Relaxed structures from a DFT study of these cases:
- (cyclopentadienyl)trimethoxohafnium adsorbed on a full inhibitor layer of bis(dimethylamino)dimethylsilane (bound by SiMe2(NMe2)2 + H* → SiC4H12N* + C2H7N; 1.7 per nm²) on amorphous HfO2 with 6.7 OH per nm²
- the reaction O-H* + HfCp(OMe)3 → O-Hf(C5H5)(OMe)2* + MeOH (HfCp(OMe)3 = (cyclopentadienyl)trimethoxohafnium) at a full inhibitor layer of bis(dimethylamino)dimethylsilane (bound by SiMe2(NMe2)2 + H* → SiC4H12N* + C2H7N; 1.7 per nm²) on amorphous HfO2 with 6.7 OH per nm²
- the reaction O-H* + HfCp(OMe)3 → O-Hf(OMe)3* + CpH (HfCp(OMe)3 = (cyclopentadienyl)trimethoxohafnium) at a full inhibitor layer of bis(dimethylamino)dimethylsilane (bound by SiMe2(NMe2)2 + H* → SiC4H12N* + C2H7N; 1.7 per nm²) on amorphous HfO2 with 6.7 OH per nm²
- the reaction O-[C4H12NSi]* + HfCp(OMe)3 → O-Hf(C5H5)(OMe)2* + [C4H12NSi]OMe (HfCp(OMe)3 = (cyclopentadienyl)trimethoxohafnium) at a full inhibitor layer of bis(dimethylamino)dimethylsilane (bound by SiMe2(NMe2)2 + H* → SiC4H12N* + C2H7N; 1.7 per nm²) on amorphous HfO2 with 6.7 OH per nm²
- (cyclopentadienyl)trimethoxohafnium adsorbed on a full inhibitor layer of bis(dimethylamino)dimethylsilane (bound by SiMe2(NMe2)2 + H* → SiC4H12N* + C2H7N; 1.7 per nm²), less one molecule per cell, on amorphous HfO2 with 6.7 OH per nm²
- the reaction O-H* + HfCp(OMe)3 → O-Hf(C5H5)(OMe)2* + MeOH (HfCp(OMe)3 = (cyclopentadienyl)trimethoxohafnium) at a full inhibitor layer of bis(dimethylamino)dimethylsilane (bound by SiMe2(NMe2)2 + H* → SiC4H12N* + C2H7N; 1.7 per nm²), less one molecule per cell, on amorphous HfO2 with 6.7 OH per nm²
- the reaction O-H* + HfCp(OMe)3 → O-Hf(OMe)3* + CpH (HfCp(OMe)3 = (cyclopentadienyl)trimethoxohafnium) at a full inhibitor layer of bis(dimethylamino)dimethylsilane (bound by SiMe2(NMe2)2 + H* → SiC4H12N* + C2H7N; 1.7 per nm²), less one molecule per cell, on amorphous HfO2 with 6.7 OH per nm²
- the reaction O-[C4H12NSi]* + HfCp(OMe)3 → O-Hf(C5H5)(OMe)2* + [C4H12NSi]OMe (HfCp(OMe)3 = (cyclopentadienyl)trimethoxohafnium) at a full inhibitor layer of bis(dimethylamino)dimethylsilane (bound by SiMe2(NMe2)2 + H* → SiC4H12N* + C2H7N; 1.7 per nm²), less one molecule per cell, on amorphous HfO2 with 6.7 OH per nm²

They can include metastable forms and reference structures, such as a clean host or a free molecule. Learned potentials proposed many of the starting structures, and made any amorphous part.

A slab (C16H50Hf29N2O66Si2), relaxed in r2SCAN+rVV10 with the first 49 atoms held:
165
Lattice="11.0452 0 0 -0.3012 10.8186 0 0 0 32.5" pbc="T T F"
H 3.936 6.808 6
O 4.147 7.473 6.655
H 0.503 1.544 7.021
H 2.618 3.776 7.005
O 1.034 0.885 7.479
O 1.971 3.436 7.627
H 6.892 8.544 7.691
O 1.544 9.102 7.869
O 9.528 8.735 8.066
Hf 3.057 7.979 8.209
H 4.377 10.627 8.22
O 2.018 6.307 8.3
O 4.565 9.685 8.312
O 6.901 8.257 8.61
Hf -0.088 9.996 8.559
O 10.165 4.413 8.75
Hf 2.333 1.742 8.914
O 4.261 1.958 8.916
Hf 1.026 4.792 8.981
H 6.879 6.044 8.958
O 9.872 0.572 9.287
O 6.962 5.309 9.578
O 7.571 2.533 9.751
Hf 8.725 8.243 9.782
O 1.72 0.124 9.932
Hf 5.617 9.168 10.042
O 1.548 3.061 10.13
Hf 8.717 4.309 10.109
O 3.958 7.954 10.117
Hf 5.618 2.347 10.356
O 9.403 6.454 10.389
O 10.53 9.066 10.431
O 5.564 0.263 10.567
Hf 8.797 1.012 10.78
O 7.66 9.826 10.836
O 0.983 5.385 10.872
O 5.046 4.194 10.951
O 6.887 7.56 10.973
O 9.74 2.813 11.216
Hf 6.206 5.764 11.69
O 1.466 8.172 11.661
Hf 0.733 10.249 11.7
Hf -0.152 6.857 11.828
Hf 0.517 3.438 11.92
O 7.726 4.499 11.956
O 4.279 2.079 12.061
O 6.846 1.814 12.203
Hf 3.387 7.977 12.179
O 5.192 9.052 12.168
O 9.941 0.154 12.275
O 0.966 1.467 12.333
O 4.179 6.11 12.334
Hf 5.152 0.304 12.642
O 10.297 5.031 12.596
O 2.799 10.171 12.555
Hf 7.39 8.7 12.734
Hf 4.03 4.019 12.774
O 9.41 8.081 12.782
O 2.099 3.816 13.142
O 6.733 6.879 13.467
O 6.695 10.454 13.474
Hf 7.461 3.12 13.623
O 5.75 4.217 13.688
O 0.46 9.891 13.726
O 0.388 6.858 13.911
Hf 10.789 1.053 13.991
O -0.073 3.15 14.233
O 3.048 8.097 14.234
O 8.866 1.733 14.28
O 4.425 0.168 14.536
Hf 10.219 5.153 14.582
Hf 10.18 8.577 14.745
O 8.263 4.707 14.811
O 7.957 8.759 14.81
Hf 2.258 10.08 14.769
O 3.201 5.096 14.983
Hf 7.928 0.115 15.125
O 1.574 1.195 15.063
O 6.558 1.812 15.065
H 5.776 4.902 15.088
Hf 1.848 3.312 15.156
Hf 7.41 6.714 15.363
Hf 1.986 6.764 15.351
O 9.644 10.504 15.394
O 3.85 2.779 15.457
O 9.447 6.834 15.631
O 0.744 5.054 15.818
O 1.004 8.579 15.846
O 5.844 5.395 15.975
Hf 4.977 1.272 16.144
O 6.3 10.645 16.715
O 3.13 10.614 16.757
Hf 4.148 4.533 16.861
O 6.643 7.809 16.892
H 6.27 9.686 16.945
O 3.102 6.489 17.066
H 8.026 3.21 17.244
O 2.243 3.535 17.254
O 5.36 2.862 17.466
H 6.027 7.375 17.488
H 1.612 4.149 17.65
H 0.19 10.354 17.736
H 0.941 1.237 17.799
H 8.111 4.833 17.919
H 2.759 6.711 17.951
C 8.288 3.78 18.143
H 5.936 3.038 18.248
H 4.615 8.802 18.191
C 1.057 0.277 18.308
H 9.364 3.642 18.334
Si 2.549 10.607 18.299
H 10.869 5.794 18.477
H 0.418 7.463 18.51
H 7.551 1.304 18.801
O 4.193 4.82 18.864
H 5.048 0.589 19.087
H 3.947 1.962 19.136
C 0.378 6.526 19.078
C 4.118 8.61 19.143
N 2.734 9.057 19.068
H 6.061 6.115 19.19
H 0.623 0.358 19.305
C 4.012 0.888 19.284
N 7.467 3.356 19.275
O 1.68 6.077 19.337
H 4.18 7.54 19.347
H 7.744 6.641 19.473
C 7.759 1.971 19.645
H 1.92 2.186 19.754
H 8.812 1.832 19.929
C 6.866 6.172 19.922
H 4.687 9.118 19.941
H -0.173 6.708 20.009
H -0.022 3.922 20.243
H 3.841 0.677 20.344
Hf 2.982 5.026 20.349
H 1.037 9.271 20.294
C 2.082 8.97 20.369
H 7.124 1.667 20.479
C 1.865 2.827 20.615
Si 7.211 4.48 20.585
H 6.517 6.816 20.734
H 2.113 7.944 20.733
C 0.83 3.744 20.881
H 2.569 9.605 21.132
H 9.486 5.116 21.232
O 5.938 3.839 21.433
O 3.834 6.313 21.524
H 3.732 2.364 21.741
C 2.816 2.926 21.666
C 8.676 4.59 21.74
H 9.063 3.623 22.066
C 1.126 4.412 22.091
H 0.538 5.194 22.548
C 2.347 3.901 22.578
H 8.434 5.173 22.633
H 4.641 7.839 22.626
C 3.885 7.047 22.703
C 5.906 3.896 22.85
H 2.924 7.528 22.923
H 5.007 3.388 23.195
H 5.875 4.93 23.21
H 6.774 3.398 23.291
H 2.852 4.23 23.473
H 4.145 6.41 23.559

A slab (C11H35Hf29NO65Si), relaxed in r2SCAN+rVV10 with the first 49 atoms held:
142
Lattice="11.0452 0 0 -0.3012 10.8186 0 0 0 32.5" pbc="T T F"
H 3.936 6.808 6
O 4.147 7.473 6.655
H 0.503 1.544 7.021
H 2.618 3.776 7.005
O 1.034 0.885 7.479
O 1.971 3.436 7.627
H 6.892 8.544 7.691
O 1.544 9.102 7.869
O 9.528 8.735 8.066
Hf 3.057 7.979 8.209
H 4.377 10.627 8.22
O 2.018 6.307 8.3
O 4.565 9.685 8.312
O 6.901 8.257 8.61
Hf -0.088 9.996 8.559
O 10.165 4.413 8.75
Hf 2.333 1.742 8.914
O 4.261 1.958 8.916
Hf 1.026 4.792 8.981
H 6.879 6.044 8.958
O 9.872 0.572 9.287
O 6.962 5.309 9.578
O 7.571 2.533 9.751
Hf 8.725 8.243 9.782
O 1.72 0.124 9.932
Hf 5.617 9.168 10.042
O 1.548 3.061 10.13
Hf 8.717 4.309 10.109
O 3.958 7.954 10.117
Hf 5.618 2.347 10.356
O 9.403 6.454 10.389
O 10.53 9.066 10.431
O 5.564 0.263 10.567
Hf 8.797 1.012 10.78
O 7.66 9.826 10.836
O 0.983 5.385 10.872
O 5.046 4.194 10.951
O 6.887 7.56 10.973
O 9.74 2.813 11.216
Hf 6.206 5.764 11.69
O 1.466 8.172 11.661
Hf 0.733 10.249 11.7
Hf -0.152 6.857 11.828
Hf 0.517 3.438 11.92
O 7.726 4.499 11.956
O 4.279 2.079 12.061
O 6.846 1.814 12.203
Hf 3.387 7.977 12.179
O 5.192 9.052 12.168
O 9.963 0.172 12.266
O 0.989 1.486 12.349
O 4.178 6.117 12.34
O 2.791 10.184 12.544
Hf 5.149 0.297 12.629
O 10.296 5.036 12.603
Hf 7.386 8.709 12.737
Hf 4.035 3.978 12.805
O 9.408 8.099 12.785
O 2.077 3.942 13.158
O 6.747 6.898 13.461
O 6.69 10.467 13.488
Hf 7.491 3.139 13.595
O 5.8 4.282 13.602
O 0.455 9.91 13.731
O 0.378 6.877 13.918
Hf 10.798 1.069 14
O -0.056 3.158 14.238
O 3.016 8.122 14.235
O 8.867 1.738 14.266
O 4.442 0.098 14.528
Hf 10.235 5.154 14.59
Hf 10.159 8.6 14.741
O 8.287 4.712 14.81
O 7.952 8.777 14.825
Hf 2.248 10.082 14.769
H 5.778 4.911 14.902
O 3.886 2.806 15.048
O 3.232 5.224 15.047
Hf 7.912 0.146 15.139
O 1.577 1.222 15.09
O 6.562 1.886 15.074
Hf 1.89 3.334 15.144
Hf 7.424 6.72 15.359
Hf 1.944 6.797 15.36
O 9.631 10.525 15.397
O 9.464 6.851 15.633
O 0.763 5.055 15.827
O 5.871 5.366 15.819
O 0.999 8.626 15.86
Hf 4.895 1.369 16.011
O 6.23 10.748 16.702
O 3.116 10.7 16.772
Hf 4.209 4.845 16.878
O 6.629 7.723 16.915
H 6.121 9.811 16.959
O 2.434 3.625 17.227
H 7.613 3.892 17.156
O 2.979 6.605 17.166
O 5.02 2.9 17.47
H 6.02 7.251 17.499
H 1.711 4.163 17.576
H 0.082 10.24 17.622
H 2.985 7.408 17.762
H 9.18 5.95 17.9
H 0.841 1.082 17.989
C 8.011 4.063 18.147
C 0.963 0.042 18.305
H 5.516 2.924 18.292
Si 2.474 10.464 18.272
C 8.83 5.148 18.537
O 5.178 5.506 18.486
N 2.754 8.799 18.816
H 7.784 8.812 18.901
H 4.855 9.01 18.938
H 0.734 8.229 18.966
H 3.396 1.827 19.25
H 7.246 2.318 19.323
C 7.792 3.253 19.29
H 0.246 10.765 19.312
H 4.744 0.689 19.434
C 3.655 0.789 19.467
C 4.03 8.583 19.513
H 4.221 7.512 19.607
C 1.652 8.172 19.552
H 1.882 7.116 19.723
Hf 6.642 5.467 19.777
C 9.132 4.997 19.916
C 7.881 8.425 19.921
O 7.04 7.324 20.108
H 8.932 8.153 20.086
C 8.495 3.829 20.379
H 3.342 0.569 20.492
H 9.722 5.678 20.512
H 1.474 8.637 20.533
H 4.046 9.024 20.519
H 7.622 9.219 20.63
H 8.516 3.45 21.39
O 5.775 4.846 21.379
H 4.466 3.438 22.1
C 5.425 3.908 22.346
H 6.18 3.115 22.423
H 5.333 4.386 23.327

A molecule (C5H15NOSi), relaxed in r2SCAN+rVV10:
23
C5H15NOSi
Si -0.12 0.704 0.162
C 1.109 2.086 0.357
H 1.959 1.767 0.964
H 1.494 2.409 -0.613
H 0.66 2.95 0.849
C -1.572 1.226 -0.884
H -1.267 1.575 -1.872
H -2.089 2.053 -0.392
H -2.293 0.418 -1.022
C 1.622 -1.409 0.197
N 0.546 -0.736 -0.5
C 0.386 -1.193 -1.862
H 1.451 -2.493 0.226
H 1.687 -1.056 1.228
H 2.598 -1.244 -0.283
H -0.443 -0.679 -2.347
H 0.174 -2.27 -1.889
H 1.29 -1.024 -2.465
C -1.474 -0.659 2.035
O -0.578 0.389 1.717
H -1.431 -0.833 3.11
H -1.207 -1.586 1.515
H -2.503 -0.395 1.768

A slab (C12H39Hf29NO66Si), relaxed in r2SCAN+rVV10 with the first 49 atoms held:
148
Lattice="11.0452 0 0 -0.3012 10.8186 0 0 0 30" pbc="T T F"
H 3.936 6.808 6
O 4.147 7.473 6.655
H 0.503 1.544 7.021
H 2.618 3.776 7.005
O 1.034 0.885 7.479
O 1.971 3.436 7.627
H 6.892 8.544 7.691
O 1.544 9.102 7.87
O 9.528 8.735 8.066
Hf 3.057 7.979 8.209
H 4.377 10.627 8.22
O 2.018 6.307 8.3
O 4.565 9.685 8.312
O 6.901 8.257 8.61
Hf -0.088 9.996 8.559
O 10.165 4.413 8.75
Hf 2.333 1.742 8.914
O 4.261 1.958 8.916
Hf 1.026 4.792 8.981
H 6.879 6.044 8.958
O 9.872 0.572 9.287
O 6.962 5.309 9.578
O 7.571 2.533 9.751
Hf 8.725 8.243 9.782
O 1.72 0.124 9.932
Hf 5.617 9.168 10.042
O 1.548 3.061 10.13
Hf 8.717 4.309 10.109
O 3.958 7.954 10.117
Hf 5.618 2.347 10.356
O 9.403 6.454 10.389
O 10.53 9.066 10.431
O 5.564 0.263 10.567
Hf 8.797 1.012 10.78
O 7.66 9.826 10.836
O 0.983 5.385 10.872
O 5.046 4.194 10.951
O 6.887 7.56 10.973
O 9.74 2.813 11.216
Hf 6.206 5.764 11.69
O 1.466 8.172 11.661
Hf 0.733 10.249 11.7
Hf -0.152 6.857 11.828
Hf 0.517 3.438 11.92
O 7.726 4.499 11.956
O 4.279 2.079 12.061
O 6.846 1.814 12.203
Hf 3.387 7.977 12.179
O 5.192 9.052 12.168
O 9.955 0.154 12.256
O 0.978 1.473 12.328
O 4.175 6.111 12.331
O 10.298 5.034 12.597
O 2.808 10.169 12.555
Hf 5.177 0.306 12.671
Hf 4.011 4.011 12.739
Hf 7.39 8.731 12.738
O 9.406 8.083 12.779
O 2.092 3.821 13.174
O 6.747 6.886 13.454
O 6.7 10.458 13.513
Hf 7.417 3.09 13.657
O 5.715 4.219 13.67
O 0.455 9.882 13.711
O 0.376 6.853 13.917
Hf 10.794 1.066 13.974
O 8.864 1.749 14.242
O -0.075 3.158 14.242
O 3.016 8.082 14.232
O 4.415 0.177 14.559
Hf 10.203 5.138 14.581
Hf 10.169 8.574 14.733
Hf 2.251 10.075 14.732
O 8.243 4.702 14.799
O 7.977 8.761 14.836
H 5.744 4.919 14.982
O 3.185 5.113 15.028
O 1.555 1.214 15.06
O 6.506 1.781 15.099
Hf 7.981 0.162 15.192
Hf 1.851 3.316 15.195
Hf 7.39 6.715 15.324
Hf 1.932 6.779 15.359
O 9.685 10.506 15.358
O 3.832 2.759 15.528
O 9.424 6.828 15.638
O 0.723 5.054 15.837
O 5.828 5.407 15.88
O 0.975 8.568 15.859
Hf 4.92 1.227 16.24
H 9.203 3.074 16.702
O 6.302 7.853 16.673
H 6.184 9.349 16.674
O 6.3 10.386 16.681
O 3.051 10.547 16.656
Hf 4.178 4.587 16.83
H 10.409 1.786 17.021
H 5.481 7.434 16.956
O 3.067 6.536 17.099
O 8.426 1.229 17.161
C 9.441 2.205 17.323
O 2.294 3.614 17.321
O 5.372 2.958 17.445
H 2.572 10.373 17.468
H 1.637 4.212 17.696
H 8.686 8.712 17.741
H 3.066 6.916 17.979
H 7.097 5.155 18.185
H 5.862 3.01 18.275
H 9.5 2.527 18.367
O 5.231 0.549 18.467
Hf 7.281 0.392 18.616
O 4.654 5.203 18.689
H 8.283 6.377 18.707
C 8.423 9.168 18.684
H 3.45 1.499 18.943
C 7.687 5.511 19.031
H 10.101 10.581 19.041
H 6.489 8.197 19.142
H 8.396 4.716 19.301
C 4.32 1.048 19.434
C 7.245 8.908 19.422
C 9.17 10.147 19.376
H 4.408 8.119 19.613
O 7.226 2.051 19.661
H 3.983 0.228 20.077
H 4.787 1.818 20.055
Si 5.097 5.75 20.131
N 6.825 5.847 20.145
C 4.292 7.424 20.45
C 8.454 10.496 20.541
H 3.219 7.291 20.628
C 7.259 9.732 20.573
C 7.611 2.636 20.878
H 8.701 2.747 20.934
H 7.16 3.625 20.971
H 8.21 7.117 21.109
H 9.055 0.413 21.27
C 7.556 6.262 21.32
H 4.7 7.915 21.338
H 6.496 9.773 21.338
H 4.844 3.613 21.383
H 3.404 4.619 21.542
C 4.497 4.638 21.514
H 7.289 2.023 21.729
H 8.192 5.453 21.713
H 6.872 6.56 22.119
H 4.842 4.98 22.493

A slab (C12H39Hf29NO66Si), relaxed in r2SCAN+rVV10 with the first 49 atoms held:
148
Lattice="11.0452 0 0 -0.3012 10.8186 0 0 0 30" pbc="T T F"
H 3.936 6.808 6
O 4.147 7.473 6.655
H 0.503 1.544 7.021
H 2.618 3.776 7.005
O 1.034 0.885 7.479
O 1.971 3.436 7.627
H 6.892 8.544 7.691
O 1.544 9.102 7.87
O 9.528 8.735 8.066
Hf 3.057 7.979 8.209
H 4.377 10.627 8.22
O 2.018 6.307 8.3
O 4.565 9.685 8.312
O 6.901 8.257 8.61
Hf -0.088 9.996 8.559
O 10.165 4.413 8.75
Hf 2.333 1.742 8.914
O 4.261 1.958 8.916
Hf 1.026 4.792 8.981
H 6.879 6.044 8.958
O 9.872 0.572 9.287
O 6.962 5.309 9.578
O 7.571 2.533 9.751
Hf 8.725 8.243 9.782
O 1.72 0.124 9.932
Hf 5.617 9.168 10.042
O 1.548 3.061 10.13
Hf 8.717 4.309 10.109
O 3.958 7.954 10.117
Hf 5.618 2.347 10.356
O 9.403 6.454 10.389
O 10.53 9.066 10.431
O 5.564 0.263 10.567
Hf 8.797 1.012 10.78
O 7.66 9.826 10.836
O 0.983 5.385 10.872
O 5.046 4.194 10.951
O 6.887 7.56 10.973
O 9.74 2.813 11.216
Hf 6.206 5.764 11.69
O 1.466 8.172 11.661
Hf 0.733 10.249 11.7
Hf -0.152 6.857 11.828
Hf 0.517 3.438 11.92
O 7.726 4.499 11.956
O 4.279 2.079 12.061
O 6.846 1.814 12.203
Hf 3.387 7.977 12.179
O 5.192 9.052 12.168
O 9.968 0.165 12.256
O 1.001 1.476 12.328
O 4.185 6.126 12.349
O 2.801 10.176 12.534
Hf 5.188 0.313 12.615
O 10.303 5.066 12.601
Hf 7.371 8.7 12.731
Hf 4.049 3.966 12.799
O 9.394 8.098 12.773
O 2.099 3.946 13.125
O 6.738 6.893 13.461
O 6.718 10.472 13.459
Hf 7.508 3.142 13.592
O 5.816 4.303 13.591
O 0.454 9.892 13.738
Hf 10.804 1.066 13.981
O 0.359 6.925 14.016
O -0.059 3.156 14.146
O 8.882 1.751 14.251
O 2.867 8.131 14.308
O 4.485 0.14 14.474
Hf 10.232 5.176 14.583
Hf 10.095 8.614 14.708
Hf 2.313 10.121 14.719
O 8.295 4.703 14.81
O 7.938 8.776 14.825
H 5.825 4.844 14.888
O 6.583 1.895 15.039
O 3.925 2.882 15.027
Hf 7.903 0.173 15.116
O 1.572 1.245 15.054
Hf 1.88 3.32 15.094
O 3.139 5.249 15.098
Hf 7.412 6.684 15.358
O 9.611 10.546 15.383
Hf 1.88 6.76 15.592
O 9.434 6.856 15.634
O 0.734 4.938 15.802
O 5.91 5.286 15.828
Hf 4.907 1.403 16.017
O 0.9 8.857 16.056
O 3.188 10.751 16.623
O 6.244 10.794 16.694
Hf 4.243 4.733 16.815
O 6.639 7.627 16.944
H 6.086 9.887 17.006
O 3.391 6.686 17.066
O 2.486 3.503 17.162
H 2.809 0.034 17.346
H 8.538 8.999 17.313
O 5.103 2.844 17.477
O 0.802 6.877 17.535
H 5.968 7.203 17.493
H 8.295 3.362 17.748
H 1.775 3.912 17.666
H 7.63 4.984 17.939
H 3.268 7.146 17.916
H 0.275 4.983 18.134
Hf 0.625 8.932 18.118
H 5.812 3.005 18.181
C 9.131 9.031 18.211
O 1.296 10.814 18.303
C 7.974 4.105 18.489
C 0.827 5.858 18.501
H 9.785 0.379 18.56
O 4.939 5.334 18.626
H 9.323 6.873 18.669
H 2.412 1.81 18.801
H 1.857 5.578 18.76
C 9.581 10.177 18.9
H 0.66 1.692 19.017
C 9.513 7.894 18.959
C 1.606 1.139 19.108
H 8.847 4.393 19.093
O 2.262 8.36 19.107
N 6.89 3.581 19.315
H 0.36 6.182 19.433
H 7.708 1.651 19.476
H 3.455 10.004 19.521
Si 5.732 4.779 19.92
C 3.106 9.07 19.977
C 7.331 2.452 20.123
H 7.176 6.784 20.058
C 10.197 8.339 20.114
C 10.236 9.751 20.078
H 1.749 0.882 20.165
H 3.981 8.458 20.222
H 4.146 3.001 20.583
H 6.499 2.047 20.698
H 8.137 2.724 20.821
C 6.614 6.178 20.774
H 10.711 10.389 20.808
H 10.628 7.719 20.886
H 2.594 9.32 20.916
C 4.574 3.882 21.071
H 3.747 4.548 21.33
H 5.901 6.841 21.27
H 7.314 5.819 21.534
H 5.047 3.564 22.002

A slab (C4H25Hf28NO63Si), relaxed in r2SCAN+rVV10 with the first 49 atoms held:
122
Lattice="11.0452 0 0 -0.3012 10.8186 0 0 0 30" pbc="T T F"
H 3.936 6.808 6
O 4.147 7.473 6.655
H 0.503 1.544 7.021
H 2.618 3.776 7.005
O 1.034 0.885 7.479
O 1.971 3.436 7.627
H 6.892 8.544 7.691
O 1.544 9.102 7.87
O 9.528 8.735 8.066
Hf 3.057 7.979 8.209
H 4.377 10.627 8.22
O 2.018 6.307 8.3
O 4.565 9.685 8.312
O 6.901 8.257 8.61
Hf -0.088 9.996 8.559
O 10.165 4.413 8.75
Hf 2.333 1.742 8.914
O 4.261 1.958 8.916
Hf 1.026 4.792 8.981
H 6.879 6.044 8.958
O 9.872 0.572 9.287
O 6.962 5.309 9.578
O 7.571 2.533 9.751
Hf 8.725 8.243 9.782
O 1.72 0.124 9.932
Hf 5.617 9.168 10.042
O 1.548 3.061 10.13
Hf 8.717 4.309 10.109
O 3.958 7.954 10.117
Hf 5.618 2.347 10.356
O 9.403 6.454 10.389
O 10.53 9.066 10.431
O 5.564 0.263 10.567
Hf 8.797 1.012 10.78
O 7.66 9.826 10.836
O 0.983 5.385 10.872
O 5.046 4.194 10.951
O 6.887 7.56 10.973
O 9.74 2.813 11.216
Hf 6.206 5.764 11.69
O 1.466 8.172 11.661
Hf 0.733 10.249 11.7
Hf -0.152 6.857 11.828
Hf 0.517 3.438 11.92
O 7.726 4.499 11.956
O 4.279 2.079 12.061
O 6.846 1.814 12.203
Hf 3.387 7.977 12.179
O 5.192 9.052 12.168
O 9.952 0.16 12.267
O 0.978 1.475 12.338
O 4.174 6.11 12.333
O 2.795 10.173 12.548
Hf 5.153 0.3 12.634
O 10.297 5.035 12.595
Hf 7.385 8.702 12.738
Hf 4.031 4.006 12.773
O 9.412 8.085 12.78
O 2.093 3.865 13.159
O 6.729 6.891 13.472
O 6.687 10.462 13.481
Hf 7.472 3.126 13.616
O 5.769 4.248 13.639
O 0.45 9.899 13.727
O 0.392 6.865 13.916
Hf 10.788 1.06 13.99
O -0.07 3.151 14.228
O 3.021 8.1 14.238
O 8.861 1.729 14.262
O 4.43 0.136 14.531
Hf 10.22 5.149 14.58
Hf 10.157 8.594 14.742
O 8.276 4.698 14.816
O 7.961 8.776 14.796
Hf 2.248 10.075 14.761
H 5.791 4.88 14.992
O 3.2 5.173 15.028
Hf 7.92 0.124 15.133
O 1.573 1.215 15.069
O 6.561 1.856 15.092
Hf 1.86 3.316 15.159
O 3.896 2.837 15.325
Hf 7.416 6.704 15.379
Hf 1.933 6.79 15.365
O 9.637 10.52 15.398
O 9.457 6.84 15.614
O 0.74 5.046 15.821
O 5.871 5.326 15.909
O 0.998 8.605 15.86
Hf 4.94 1.294 16.095
O 3.116 10.65 16.711
O 6.257 10.668 16.696
Hf 4.167 4.62 16.825
O 6.744 7.768 16.922
H 6.2 9.722 16.951
O 2.981 6.451 17.159
O 2.318 3.568 17.251
H 2.513 10.709 17.456
O 5.036 2.741 17.61
H 1.647 4.152 17.624
H 6.652 7.349 17.81
H 3.089 6.952 17.969
H 8.643 5.907 18.236
H 7.29 4.759 18.262
H 5.353 2.879 18.504
O 4.78 5.155 18.67
C 7.864 5.461 18.87
H 4.52 8.306 19.011
N 6.994 6.505 19.392
H 8.498 7.963 19.495
H 8.377 4.9 19.665
Si 5.35 6.109 19.834
C 4.406 7.724 19.931
H 3.341 7.527 20.091
C 7.74 7.504 20.139
H 7.077 8.297 20.486
H 4.727 8.356 20.762
H 8.254 7.078 21.013
H 5.832 4.298 21.457
C 5.269 5.234 21.482
H 4.239 4.992 21.753
H 5.687 5.849 22.284
